Relaxed crystal structures

Eu3Au2Zn2Sb4 (P-3m1), relaxed in r2SCAN+rVV10:
{"group": "P-3m1", "cell": {"a": 4.622, "c": 15.588}, "sites": [["Eu", "1a", 0, 0, 0], ["Eu", "2c", 0, 0, 0.27], ["Au", "2d", "1/3", "2/3", 0.1422], ["Zn", "2d", "1/3", "2/3", 0.5683], ["Sb", "2d", "1/3", "2/3", 0.3921], ["Sb", "2d", "1/3", "2/3", 0.8684]]}

RbZn2Sb2 (I4/mmm), relaxed in PBE:
{"group": "I4/mmm", "cell": {"a": 4.197, "c": 16.935}, "sites": [["Rb", "2a", 0, 0, 0], ["Zn", "4d", 0, 0.5, 0.25], ["Sb", "4e", 0, 0, 0.3545]]}

K4Zn3Ga2Sb3 (P-6m2), relaxed in r2SCAN+rVV10:
{"group": "P-6m2", "cell": {"a": 4.463, "c": 21.032}, "sites": [["K", "2g", 0, 0, 0.1255], ["K", "2g", 0, 0, 0.3757], ["Ga", "1c", "1/3", "2/3", 0], ["Ga", "1e", "2/3", "1/3", 0], ["Zn", "2h", "1/3", "2/3", 0.2513], ["Sb", "2i", "2/3", "1/3", 0.2515], ["Sb", "1d", "1/3", "2/3", 0.5], ["Zn", "1f", "2/3", "1/3", 0.5]]}

K3Zn2GaSb3 (P31m), relaxed in r2SCAN+rVV10:
{"group": "P31m", "cell": {"a": 7.779, "c": 5.33}, "sites": [["K", "3c", 0.6688, 0, 0.5], ["Ga", "1a", 0, 0, 0.092], ["Zn", "2b", "1/3", "2/3", 0.0088], ["Sb", "3c", 0.3343, 0, -0.0207]]}

K4Zn3Sb3 (R3m), relaxed in r2SCAN+rVV10:
{"group": "R3m", "cell": {"a": 4.512, "c": 59.392}, "sites": [["K", "3a", 0, 0, 0.045], ["K", "3a", 0, 0, 0.9577], ["K", "3a", 0, 0, 0.1333], ["K", "3a", 0, 0, 0.8695], ["Zn", "3a", 0, 0, 0.3347], ["Sb", "3a", 0, 0, 0.668], ["Zn", "3a", 0, 0, 0.7555], ["Zn", "3a", 0, 0, 0.5806], ["Sb", "3a", 0, 0, 0.4222], ["Sb", "3a", 0, 0, 0.2471]]}

K4Zn3In2Sb3 (P3m1), relaxed in r2SCAN+rVV10:
{"group": "P3m1", "cell": {"a": 4.574, "c": 21.252}, "sites": [["K", "1a", 0, 0, 0.145], ["K", "1a", 0, 0, 0.8746], ["K", "1a", 0, 0, 0.3884], ["K", "1a", 0, 0, 0.6306], ["In", "1b", "1/3", "2/3", 0.0228], ["In", "1c", "2/3", "1/3", 0.9965], ["Zn", "1b", "1/3", "2/3", 0.2672], ["Zn", "1b", "1/3", "2/3", 0.7518], ["Sb", "1c", "2/3", "1/3", 0.2675], ["Sb", "1c", "2/3", "1/3", 0.7522], ["Sb", "1b", "1/3", "2/3", 0.5098], ["Zn", "1c", "2/3", "1/3", 0.5096]]}
